Relaxed structures from a DFT study of interstitial H in amorphous In-Zn oxide (In:Zn = 5:1)

They can include metastable forms and reference structures, such as a clean host or a free molecule. Learned potentials proposed many of the starting structures, and made any amorphous part.

A periodic cell (HIn60O102Zn12, charge -1), relaxed in r2SCAN:
175
Lattice="13.2563 0 0 0 13.2563 0 0 0 13.2563" pbc="T T T"
O 2.359 2.032 0.126
O 10.867 8.3 0.129
In 1.505 8.354 0.074
O 3.211 12.417 0.077
O 9.983 1.557 0.181
O 10.771 12.024 0.615
In 11.846 0.693 0.926
In 1.018 3.644 0.859
In 3.942 5.621 0.924
O 7.39 7.374 0.858
O 3.033 9.715 0.92
O 10.02 5.732 0.984
In 4.175 1.084 1.146
O 7.803 3.666 1.133
O 0.166 9.794 1.065
O 0.609 13.016 1.13
Zn 9.247 8.623 1.258
O 2.51 7.087 1.364
In 1.699 11.287 1.375
In 6.348 11.106 1.52
H 12.602 7.239 1.629
O 13.04 2.242 1.886
O 2.688 4.282 1.898
In 9.342 2.38 2.017
O 5.013 2.749 2.213
O 0.053 4.993 2.28
O 5.297 12.835 2.384
O 8.016 11.83 2.52
O 10.581 0.673 2.73
O 4.764 6.695 2.663
In 3.443 8.692 2.704
O 5.665 9.414 2.718
O 10.615 9.683 2.669
In 10.113 11.713 2.697
Zn 1.459 6.154 2.847
O 2.916 1.112 2.886
In 6.764 7.288 2.871
In 12.479 8.566 2.926
In 0.874 0.738 3.033
In 6.687 3.671 3.006
In 9.713 5.833 3.039
O 8.783 7.832 3.031
O 10.344 3.806 3.245
O 7.768 1.905 3.322
O 2.496 11.039 3.304
In 3.455 3.284 3.541
In 12.38 3.611 3.458
O 7.664 5.429 3.454
O 1.248 8.078 3.467
O 12.812 12.395 3.534
In 7.034 0.026 3.651
O 11.24 7.086 4.101
In 3.778 12.714 4.086
O 2.547 5.36 4.345
O 12.942 1.815 4.523
O 5.169 4.269 4.519
In 11.411 0.309 4.724
In 9.702 8.757 4.655
In 0.813 11.174 4.677
In 4.3 6.436 4.752
O 3.628 8.514 4.81
In 5.944 9.618 4.811
O 12.562 9.663 4.801
O 10.203 11.917 4.779
O 5.405 11.607 4.929
O 1.89 12.976 5.044
O 7.983 9.931 5.065
O 2.259 2.753 5.243
O 6.119 7.56 5.224
Zn 1.71 8.23 5.347
O 12.725 4.572 5.367
O 4.741 0.908 5.473
O 7.794 0.036 5.585
O 8.054 3.632 6.018
In 1.519 4.677 6.031
In 11.775 6.418 6.054
In 0.882 1.153 6.159
O 10.566 1.684 6.151
O 9.57 7.011 6.183
In 6.129 4.426 6.319
In 8.884 11.399 6.302
O 1.062 6.706 6.447
O 1.405 9.97 6.365
Zn 11.7 3.299 6.538
O 10.161 9.64 6.644
O 12.68 12.855 6.607
In 8.492 1.746 6.681
In 3.617 2.138 6.724
In 5.885 12.822 6.67
O 4.336 5.936 6.839
In 12.282 9.704 6.857
In 8.963 5.186 7.1
O 10.985 4.837 7.44
O 13.017 2.32 7.525
O 7.045 5.838 7.486
In 5.7 7.428 7.52
O 5.042 3.27 7.642
O 12.111 7.763 7.629
O 7.258 11.573 7.654
O 2.342 0.914 7.833
O 2.277 3.79 7.81
In 2.861 10.24 7.804
O 4.442 11.723 7.849
O 6.903 1.035 7.934
In 9.123 8.211 7.923
In 11.289 0.714 8.011
O 9.955 12.182 8.127
O 7.112 8.749 8.202
Zn 0.376 12.315 8.253
O 4.388 8.898 8.442
In 0.732 7.112 8.472
O 9.481 1.538 8.671
In 3.821 4.931 8.692
O 12.524 10.707 8.655
O 9.219 6.258 8.992
In 6.039 10.441 8.997
In 1.137 2.132 9.133
O 7.675 3.674 9.088
O 1.635 8.873 9.067
O 1.895 11.579 9.13
In 8.217 13 9.208
In 6.019 2.399 9.32
O 12.841 0.477 9.416
O 13.088 5.644 9.559
O 5.358 6.203 9.606
In 3.595 12.782 9.579
In 11.068 5.423 9.659
O 2.492 6.319 9.679
O 9.61 9.11 9.707
In 10.672 10.835 9.701
In 7.393 5.63 9.955
O 5.298 0.606 10.097
In 3.411 8.173 10.232
O 4.568 3.663 10.298
O 7.423 11.381 10.291
O 10.974 3.449 10.411
In 0.639 10.255 10.438
In 9.043 2.774 10.475
O 4.454 10.946 10.465
O 2.465 0.966 10.67
O 1.17 3.31 10.788
O 8.028 1.013 11.041
O 10.338 12.503 10.963
Zn 12.188 13.049 11.12
In 1.141 5.419 11.227
O 11.921 9.843 11.17
Zn 4.708 5.662 11.438
O 10.642 6.323 11.481
O 7.736 7.062 11.517
In 9.632 8.158 11.55
In 3.273 2.78 11.643
Zn 12.436 3.011 11.558
O 2.241 9.424 11.625
O 7.845 4.165 11.663
Zn 6.214 0.383 11.78
O 0.378 11.873 11.785
O 4.495 7.646 11.935
Zn 7.452 10.714 12.031
O 0.356 7.104 12.224
O 12.717 1.259 12.314
O 2.96 4.897 12.302
In 3.936 10.554 12.42
In 1.476 0.294 12.45
Zn 6.277 7.981 12.641
In 9.153 13.091 12.601
O 5.187 1.857 12.686
O 12.966 4.493 12.723
O 8.867 9.755 12.838
Zn 6.432 3.31 12.997
O 5.879 9.998 13.046
O 5.668 5.155 13.107
O 7.172 12.495 13.065
In 8.171 5.57 13.231
In 11.828 6.335 13.244
In 11.661 10.238 13.173

A periodic cell (HIn60O102Zn12, charge -1), relaxed in HSE06:
175
Lattice="13.2563 0 0 0 13.2563 0 0 0 13.2563" pbc="T T T"
O 2.362 2.025 0.116
In 1.524 8.355 0.096
O 10.918 8.415 0.075
O 3.194 12.388 0.08
O 10.007 1.539 0.196
O 10.808 11.998 0.62
O 7.315 7.266 0.817
In 11.867 0.683 0.948
In 1.011 3.646 0.862
In 3.93 5.571 0.929
O 10.029 5.811 0.947
O 3.047 9.7 0.953
O 7.824 3.693 1.138
O 0.213 9.808 1.065
In 4.185 1.12 1.173
O 0.618 13.011 1.153
Zn 9.345 8.702 1.263
O 2.54 7.069 1.361
In 1.733 11.293 1.397
In 6.372 11.105 1.54
H 12.535 7.26 1.655
O 13.056 2.24 1.897
O 2.703 4.226 1.881
In 9.366 2.399 1.997
O 5.042 2.752 2.26
O 0.084 4.983 2.293
O 5.339 12.84 2.411
O 8.038 11.837 2.521
In 3.525 8.608 2.649
O 10.583 0.671 2.724
O 4.784 6.663 2.67
O 5.713 9.382 2.712
O 10.608 9.687 2.737
In 10.136 11.716 2.705
In 6.771 7.275 2.804
O 2.931 1.116 2.885
Zn 1.46 6.165 2.867
In 0.889 0.749 3.049
In 6.715 3.696 3.016
In 9.71 5.852 2.987
O 8.766 7.854 2.968
In 12.466 8.581 2.959
O 10.373 3.839 3.185
O 7.808 1.94 3.304
O 2.479 11.125 3.317
In 12.394 3.631 3.461
O 7.689 5.452 3.454
O 1.202 8.049 3.47
In 7.088 0.071 3.606
In 3.477 3.307 3.558
O 12.809 12.436 3.559
O 11.177 7.095 4.112
In 3.776 12.726 4.102
O 2.589 5.346 4.325
O 12.923 1.852 4.525
O 5.206 4.28 4.53
In 9.628 8.728 4.649
In 11.403 0.331 4.719
O 3.642 8.491 4.72
In 0.83 11.229 4.694
In 4.322 6.431 4.771
In 5.916 9.597 4.807
O 12.61 9.713 4.799
O 10.175 11.959 4.782
O 5.294 11.534 4.999
O 1.871 13.049 5.035
O 7.955 9.925 5.06
O 2.266 2.777 5.239
O 6.083 7.58 5.316
Zn 1.738 8.263 5.326
O 12.737 4.617 5.38
O 4.715 0.879 5.506
O 7.748 0.04 5.562
In 1.549 4.71 6.021
In 11.676 6.392 6.04
O 10.542 1.686 6.145
O 8.025 3.614 6.063
In 0.845 1.195 6.157
O 9.52 7.008 6.209
O 1.477 10.011 6.34
In 8.873 11.386 6.284
In 6.102 4.407 6.358
Zn 11.694 3.308 6.534
O 1.289 6.727 6.494
O 10.136 9.614 6.628
O 12.667 12.891 6.6
In 8.473 1.724 6.686
In 3.58 2.113 6.723
In 5.872 12.79 6.66
In 12.253 9.695 6.817
O 4.357 5.894 6.851
In 8.93 5.176 7.114
O 10.947 4.835 7.426
O 12.979 2.323 7.543
O 7.029 5.816 7.518
In 5.691 7.41 7.539
O 12.192 7.74 7.513
O 5.013 3.222 7.631
O 7.255 11.547 7.628
O 2.278 0.927 7.817
O 2.257 3.794 7.799
In 2.874 10.255 7.813
O 6.899 0.996 7.942
In 9.082 8.207 7.94
O 4.449 11.734 7.906
In 11.275 0.705 7.992
O 9.94 12.172 8.127
Zn 0.38 12.321 8.235
O 7.093 8.724 8.253
In 0.768 7.111 8.446
O 4.383 8.896 8.441
O 12.529 10.7 8.589
O 9.476 1.523 8.659
In 3.792 4.911 8.696
O 9.209 6.233 8.996
In 6.032 10.436 8.991
In 1.112 2.121 9.129
O 7.623 3.639 9.114
O 1.644 8.878 9.07
O 1.899 11.586 9.138
In 8.207 12.982 9.198
In 5.976 2.366 9.304
O 12.819 0.466 9.401
O 13.062 5.717 9.575
O 5.342 6.147 9.614
In 3.614 12.751 9.648
In 11.056 5.434 9.677
O 2.491 6.319 9.696
O 9.66 9.095 9.693
In 10.704 10.825 9.666
In 7.373 5.605 9.954
O 5.303 0.596 10.133
In 3.397 8.185 10.226
O 4.507 3.603 10.266
O 7.412 11.371 10.271
In 9.024 2.766 10.45
O 10.939 3.474 10.434
In 0.674 10.269 10.418
O 4.451 10.92 10.491
O 2.45 0.941 10.685
O 1.137 3.306 10.765
O 8.075 0.989 11.037
O 10.367 12.441 10.986
O 11.98 9.855 11.107
Zn 12.199 13.058 11.116
In 1.119 5.42 11.223
Zn 4.659 5.686 11.439
O 10.651 6.371 11.477
O 7.742 7.039 11.484
In 3.234 2.778 11.634
Zn 12.414 3.015 11.579
In 9.606 8.174 11.551
O 2.235 9.421 11.643
O 7.856 4.158 11.664
Zn 6.256 0.408 11.808
O 0.364 11.856 11.817
O 4.507 7.684 11.896
Zn 7.415 10.731 12.026
O 12.716 1.253 12.328
O 2.921 4.887 12.291
O 0.383 7.096 12.268
In 3.927 10.534 12.439
In 1.475 0.281 12.476
Zn 6.298 7.992 12.611
In 9.194 13.09 12.592
O 5.208 1.841 12.727
O 12.964 4.501 12.731
O 8.729 9.646 12.841
Zn 6.435 3.324 13.008
O 5.601 5.114 13.079
O 5.853 10.032 13.082
In 11.814 10.309 13.095
O 7.236 12.492 13.067
In 8.197 5.569 13.196
In 11.833 6.401 13.22

A periodic cell (In60O102Zn12), relaxed in r2SCAN:
174
Lattice="13.2563 0 0 0 13.2563 0 0 0 13.2563" pbc="T T T"
O 3.237 12.341 0.023
O 2.385 2.008 0.093
In 1.556 8.324 0.116
O 10.032 1.568 0.194
In 11.873 6.135 0.15
In 0.927 3.542 0.698
O 10.774 11.966 0.652
O 7.391 7.368 0.86
O 11.405 8.136 0.911
O 3.119 9.683 0.933
In 11.873 0.639 0.958
In 3.961 5.323 1.017
O 9.892 5.892 1.016
O 0.239 9.823 1.045
In 4.176 1.16 1.143
O 7.767 3.659 1.128
O 0.671 13.043 1.15
O 2.654 7.008 1.32
Zn 9.379 8.281 1.269
In 1.763 11.276 1.356
In 6.336 11.14 1.518
O 13.035 2.262 1.891
In 9.266 2.336 2.015
O 4.806 3.185 1.964
O 2.342 4.306 1.955
O 12.971 5.187 1.984
O 5.272 12.889 2.35
In 3.619 8.512 2.572
O 7.955 11.799 2.616
O 10.531 0.677 2.725
Zn 1.379 6.051 2.691
O 4.816 6.529 2.706
O 5.702 9.363 2.708
In 10.054 11.744 2.738
In 12.339 8.607 2.845
O 2.968 1.218 2.892
In 6.762 7.25 2.878
O 10.529 9.743 2.859
In 6.586 3.691 2.971
In 0.903 0.761 3.055
In 9.656 5.787 3.112
O 8.75 7.787 3.09
O 7.591 1.874 3.22
O 10.295 3.774 3.201
O 0.956 7.87 3.267
O 2.487 11.139 3.304
In 12.347 3.69 3.351
In 3.339 3.346 3.548
O 7.61 5.391 3.527
O 12.784 12.441 3.534
In 6.975 13.248 3.741
O 11.213 7.064 4.059
In 3.771 12.737 4.073
O 2.486 5.32 4.321
O 12.915 1.872 4.494
O 5.118 4.144 4.558
O 3.392 8.388 4.631
In 11.397 0.365 4.71
In 9.703 8.773 4.663
In 0.803 11.231 4.672
In 4.211 6.421 4.786
O 12.688 9.587 4.816
In 6.021 9.666 4.782
O 10.2 11.977 4.82
O 5.461 11.643 4.88
O 1.865 13.067 4.983
Zn 1.468 8.252 5.128
O 8.006 9.923 5.169
O 2.219 2.749 5.265
O 12.694 4.577 5.269
O 5.987 7.64 5.272
O 4.769 0.871 5.468
O 7.804 0.042 5.642
O 8.077 3.623 6.045
In 1.467 4.664 6.031
In 11.807 6.452 6.018
In 0.842 1.188 6.151
O 10.559 1.695 6.176
O 9.565 7.005 6.169
In 6.137 4.394 6.322
O 1.429 10.005 6.337
O 0.973 6.701 6.381
In 8.932 11.419 6.355
Zn 11.685 3.318 6.487
O 10.213 9.652 6.629
O 12.705 12.849 6.63
In 3.624 2.118 6.684
In 5.902 12.797 6.716
In 8.492 1.746 6.752
O 4.348 5.894 6.841
In 12.327 9.73 6.875
In 8.987 5.185 7.116
O 11.018 4.872 7.421
O 12.996 2.359 7.518
O 7.054 5.822 7.498
In 5.7 7.421 7.501
O 5.042 3.227 7.638
O 12.107 7.783 7.629
O 7.284 11.549 7.72
O 2.326 0.912 7.79
O 2.26 3.806 7.808
In 2.874 10.232 7.772
In 9.132 8.217 7.86
O 4.464 11.707 7.858
In 11.307 0.706 8.013
O 6.915 0.988 7.984
O 9.991 12.158 8.17
O 7.13 8.688 8.259
Zn 0.426 12.332 8.284
In 0.736 7.107 8.43
O 4.395 8.882 8.397
O 9.491 1.493 8.704
In 3.823 4.897 8.701
O 12.562 10.711 8.703
O 1.638 8.859 9.043
In 1.165 2.142 9.09
O 7.654 3.626 9.073
O 9.237 6.258 9.05
In 6.105 10.384 9.061
O 1.933 11.55 9.146
In 5.997 2.331 9.327
In 8.245 12.936 9.263
O 12.864 0.51 9.422
O 13.096 5.684 9.583
O 5.325 6.173 9.629
O 9.643 9.105 9.628
In 3.639 12.715 9.618
In 11.092 5.425 9.682
O 2.492 6.303 9.692
In 10.722 10.807 9.747
In 7.348 5.577 9.916
O 5.357 0.506 10.145
In 3.409 8.181 10.181
O 4.582 3.601 10.28
O 10.951 3.45 10.371
O 7.56 11.25 10.38
In 9.03 2.748 10.455
In 0.651 10.218 10.458
O 4.498 10.85 10.46
O 2.495 0.93 10.649
O 1.205 3.293 10.763
O 10.388 12.476 10.985
O 8.062 0.97 11.074
Zn 12.229 13.037 11.116
In 1.146 5.405 11.231
O 11.924 9.72 11.232
In 9.589 8 11.334
Zn 12.415 2.896 11.441
Zn 4.656 5.745 11.479
O 7.706 7.013 11.49
In 3.274 2.743 11.594
O 7.851 4.138 11.646
O 10.754 6.356 11.57
O 2.235 9.371 11.635
Zn 6.276 0.289 11.828
O 0.39 11.852 11.754
O 4.516 7.759 11.891
Zn 7.717 10.576 12.14
O 12.756 1.232 12.339
O 2.986 4.836 12.321
In 1.521 0.233 12.43
O 0.394 6.955 12.443
In 4.016 10.428 12.412
O 12.894 4.38 12.595
Zn 6.273 7.945 12.649
In 9.228 13.112 12.608
O 5.25 1.786 12.701
O 9.27 9.49 12.832
Zn 6.429 3.298 12.933
O 5.685 5.171 13.069
O 6.027 9.966 13.053
O 7.303 12.386 13.083
In 8.088 5.538 13.234
In 11.608 10.095 13.229

A periodic cell (HIn60O102Zn12, charge +1), relaxed in r2SCAN:
175
Lattice="13.2563 0 0 0 13.2563 0 0 0 13.2563" pbc="T T T"
In 7.985 5.54 0.006
O 3.225 12.333 0.024
O 2.397 2.01 0.083
O 10.039 1.576 0.216
In 11.768 6.053 0.25
In 1.566 8.397 0.181
In 0.918 3.481 0.667
O 10.765 11.959 0.693
O 7.328 7.38 0.893
O 11.391 8.122 0.913
In 11.871 0.639 0.972
In 3.966 5.299 1.012
O 9.79 5.941 1.044
O 3.128 9.709 0.975
O 0.231 9.858 1.045
O 7.741 3.657 1.143
In 4.184 1.178 1.154
O 2.661 6.984 1.206
Zn 9.328 8.195 1.225
O 0.675 13.07 1.176
In 1.767 11.308 1.395
In 6.336 11.166 1.537
O 13.015 2.273 1.897
O 4.78 3.251 1.949
O 2.301 4.305 1.929
In 9.25 2.328 2.032
O 12.887 5.178 1.961
O 5.28 12.917 2.36
Zn 1.364 5.984 2.602
In 3.613 8.498 2.582
O 10.536 0.683 2.75
O 4.766 6.56 2.719
O 5.683 9.386 2.738
O 7.953 11.765 2.677
In 12.321 8.591 2.832
In 10.065 11.752 2.776
O 2.975 1.259 2.88
In 6.726 7.287 2.923
In 6.566 3.702 2.981
O 0.938 7.811 3.016
O 10.625 9.78 3.007
In 0.897 0.773 3.079
O 8.735 7.826 3.094
O 7.569 1.885 3.231
O 10.261 3.8 3.186
In 9.608 5.802 3.164
O 2.523 11.161 3.335
In 12.307 3.683 3.366
In 3.314 3.367 3.548
O 7.563 5.42 3.559
O 12.786 12.408 3.566
In 6.988 13.254 3.774
O 11.2 7.066 4.082
In 3.786 12.794 4.086
O 2.427 5.32 4.311
O 12.906 1.892 4.489
O 5.091 4.168 4.556
O 3.218 8.351 4.627
In 11.407 0.371 4.749
In 9.707 8.763 4.693
In 0.855 11.256 4.696
In 4.148 6.429 4.801
In 6.077 9.736 4.785
Zn 1.321 8.033 4.93
O 13.029 9.379 4.902
O 5.487 11.695 4.892
O 10.195 11.996 4.851
O 1.861 13.153 4.933
O 5.912 7.707 5.246
O 2.22 2.762 5.272
O 12.649 4.583 5.278
O 8.035 9.896 5.278
O 4.781 0.903 5.49
O 7.82 0.063 5.672
In 1.426 4.627 6.041
O 8.089 3.651 6.055
In 11.785 6.459 6.055
In 0.834 1.221 6.159
O 10.556 1.729 6.196
O 9.566 7.011 6.204
In 6.148 4.424 6.299
O 0.941 6.669 6.366
In 8.968 11.436 6.403
Zn 11.666 3.333 6.527
O 10.3 9.667 6.628
O 12.636 12.946 6.613
In 3.626 2.147 6.703
O 1.223 10.698 6.689
In 5.919 12.833 6.742
In 8.508 1.773 6.769
O 4.359 5.924 6.837
In 12.403 9.745 6.929
In 8.979 5.189 7.18
O 13.034 2.428 7.531
O 11.016 4.892 7.478
O 7.049 5.853 7.495
In 5.71 7.462 7.473
O 5.07 3.254 7.634
O 12.134 7.796 7.658
O 7.298 11.57 7.741
O 2.332 0.903 7.774
O 2.288 3.818 7.816
In 2.881 10.31 7.837
In 9.152 8.257 7.872
O 4.489 11.749 7.893
In 11.322 0.704 8.034
O 6.943 1.014 8.011
O 9.998 12.159 8.217
Zn 0.504 12.25 8.152
O 7.144 8.698 8.278
In 0.774 7.125 8.412
O 4.395 8.914 8.364
O 9.519 1.509 8.736
In 3.853 4.914 8.688
O 12.559 10.741 8.78
O 1.654 8.891 9.026
In 1.176 2.085 9.103
O 7.696 3.665 9.07
O 9.24 6.302 9.102
In 6.131 10.398 9.075
In 6.023 2.365 9.325
O 1.964 11.594 9.283
In 8.258 12.952 9.285
O 12.914 0.474 9.39
O 13.101 5.773 9.628
O 5.326 6.199 9.636
In 11.1 5.452 9.7
O 2.507 6.33 9.68
O 9.633 9.131 9.655
In 3.684 12.727 9.673
In 10.745 10.803 9.798
In 7.341 5.6 9.931
O 5.388 0.539 10.169
In 3.429 8.222 10.167
O 4.602 3.619 10.281
O 10.953 3.501 10.433
O 7.557 11.283 10.415
In 9.043 2.764 10.473
In 0.673 10.286 10.482
O 4.515 10.817 10.473
O 2.514 0.941 10.67
O 1.188 3.267 10.758
O 10.431 12.45 11.046
O 8.091 0.98 11.101
Zn 12.254 13.09 11.096
In 1.198 5.358 11.166
In 9.575 7.991 11.336
O 11.983 9.6 11.272
Zn 12.444 2.936 11.446
Zn 4.652 5.78 11.477
O 7.7 7.015 11.526
In 3.31 2.731 11.59
O 10.853 6.428 11.596
O 7.838 4.139 11.654
H 12.967 7.617 11.747
O 2.221 9.365 11.659
Zn 6.305 0.291 11.844
O 0.33 11.858 11.834
O 4.521 7.794 11.881
Zn 7.723 10.587 12.164
O 2.978 4.848 12.29
O 0.319 7.105 12.315
In 1.521 0.227 12.437
O 12.769 1.276 12.358
In 4.017 10.427 12.428
O 12.966 4.478 12.579
In 9.241 13.117 12.631
O 5.247 1.785 12.709
Zn 6.26 7.986 12.663
O 9.267 9.48 12.845
Zn 6.436 3.278 12.922
O 5.676 5.165 13.054
O 6.027 9.991 13.077
O 7.319 12.399 13.118
In 11.596 10.115 13.233

A periodic cell (HIn60O102Zn12, charge +1), relaxed in HSE06:
175
Lattice="13.2563 0 0 0 13.2563 0 0 0 13.2563" pbc="T T T"
In 7.995 5.529 -0.001
O 3.197 12.29 0.007
O 2.401 2.015 0.079
O 10.041 1.545 0.24
In 11.778 6.062 0.243
In 1.572 8.396 0.194
In 0.917 3.483 0.683
O 10.782 11.934 0.713
O 7.329 7.353 0.877
O 11.394 8.138 0.926
In 11.881 0.628 0.988
In 3.958 5.299 1.007
O 9.8 5.952 1.026
O 3.134 9.696 0.987
O 0.253 9.861 1.03
In 4.202 1.234 1.18
O 7.751 3.67 1.153
O 2.674 6.99 1.219
Zn 9.324 8.185 1.198
O 0.678 13.067 1.19
In 1.775 11.305 1.395
In 6.346 11.186 1.528
O 13.029 2.268 1.903
O 2.315 4.303 1.925
O 12.889 5.154 1.949
In 9.256 2.322 2.031
O 4.794 3.269 1.97
O 5.293 12.933 2.356
Zn 1.365 5.976 2.602
In 3.672 8.478 2.554
O 10.546 0.677 2.749
O 4.794 6.559 2.723
O 5.714 9.384 2.731
O 7.953 11.777 2.671
In 10.062 11.75 2.787
O 2.983 1.278 2.882
In 6.746 7.281 2.898
In 12.293 8.589 2.854
In 6.585 3.711 2.989
O 0.87 7.775 3.018
In 0.906 0.773 3.086
In 9.615 5.804 3.135
O 8.74 7.833 3.078
O 10.637 9.793 3.07
O 7.572 1.887 3.211
O 10.27 3.807 3.154
O 2.51 11.22 3.333
In 12.305 3.678 3.362
O 7.585 5.429 3.541
In 3.331 3.39 3.559
O 12.797 12.426 3.593
In 7 0.005 3.766
O 11.172 7.053 4.099
In 3.787 12.814 4.087
O 2.46 5.325 4.308
O 12.899 1.9 4.483
O 5.123 4.167 4.561
O 3.21 8.339 4.565
In 11.408 0.379 4.747
In 9.687 8.752 4.701
In 0.87 11.283 4.711
In 4.16 6.452 4.806
In 6.093 9.751 4.768
O 10.158 12.041 4.849
Zn 1.319 8.033 4.909
O 13.055 9.409 4.91
O 5.477 11.694 4.888
O 1.861 13.185 4.934
O 2.22 2.778 5.259
O 12.656 4.591 5.27
O 5.885 7.75 5.277
O 8.039 9.902 5.274
O 4.749 0.886 5.522
O 7.791 0.084 5.668
In 1.436 4.641 6.021
O 8.082 3.652 6.101
In 11.778 6.451 6.054
In 0.813 1.238 6.151
O 10.547 1.726 6.195
O 9.555 7.035 6.228
In 6.139 4.416 6.322
O 0.972 6.667 6.369
In 8.968 11.437 6.4
Zn 11.663 3.338 6.53
O 10.297 9.673 6.627
O 12.63 12.959 6.609
In 3.593 2.145 6.7
O 1.249 10.717 6.694
In 5.912 12.829 6.739
In 8.501 1.768 6.776
O 4.373 5.928 6.835
In 12.402 9.749 6.917
In 8.972 5.215 7.172
O 13.019 2.424 7.532
O 11.002 4.906 7.463
O 7.044 5.854 7.491
In 5.71 7.465 7.48
O 5.048 3.236 7.619
O 12.164 7.798 7.611
O 7.294 11.566 7.718
O 2.289 0.925 7.759
O 2.282 3.837 7.788
In 9.135 8.276 7.874
In 2.886 10.319 7.859
O 4.499 11.748 7.924
In 11.31 0.692 8.02
O 6.939 0.999 8.018
Zn 0.508 12.247 8.149
O 9.988 12.153 8.227
O 7.135 8.703 8.287
In 0.776 7.128 8.401
O 4.388 8.911 8.38
O 9.515 1.504 8.725
In 3.84 4.908 8.675
O 12.562 10.729 8.768
O 1.653 8.887 9.032
In 1.146 2.066 9.098
O 7.644 3.639 9.102
O 9.231 6.273 9.107
In 6.123 10.409 9.064
In 5.984 2.347 9.31
O 1.977 11.594 9.292
In 8.249 12.945 9.274
O 12.891 0.47 9.377
O 13.081 5.82 9.643
O 5.327 6.15 9.635
O 9.687 9.1 9.647
In 11.092 5.45 9.712
O 2.5 6.323 9.676
In 3.698 12.705 9.723
In 10.76 10.793 9.795
In 7.335 5.578 9.936
O 5.384 0.544 10.188
In 3.412 8.211 10.166
O 4.548 3.581 10.253
O 7.561 11.268 10.384
In 9.023 2.756 10.456
O 10.922 3.512 10.452
In 0.687 10.291 10.487
O 4.531 10.823 10.496
O 2.506 0.927 10.678
O 1.166 3.264 10.729
O 8.127 0.959 11.096
O 10.455 12.407 11.069
Zn 12.27 13.084 11.097
In 1.184 5.348 11.152
In 9.558 7.976 11.326
O 12.014 9.624 11.279
Zn 12.421 2.935 11.468
Zn 4.629 5.773 11.47
O 7.7 6.997 11.516
In 3.264 2.733 11.572
O 10.855 6.44 11.598
O 7.845 4.137 11.663
O 2.224 9.348 11.664
H 12.992 7.614 11.758
O 0.358 11.869 11.819
Zn 6.332 0.316 11.857
O 4.524 7.788 11.854
Zn 7.71 10.589 12.146
O 2.954 4.843 12.282
O 0.329 7.101 12.334
O 12.761 1.267 12.371
In 4.006 10.414 12.434
In 1.526 0.223 12.456
O 12.98 4.475 12.584
Zn 6.261 7.979 12.649
In 9.269 13.105 12.625
O 5.267 1.777 12.741
O 9.255 9.456 12.819
Zn 6.433 3.292 12.937
O 5.652 5.163 13.053
O 6.016 10 13.089
O 7.357 12.386 13.108
In 11.621 10.111 13.232
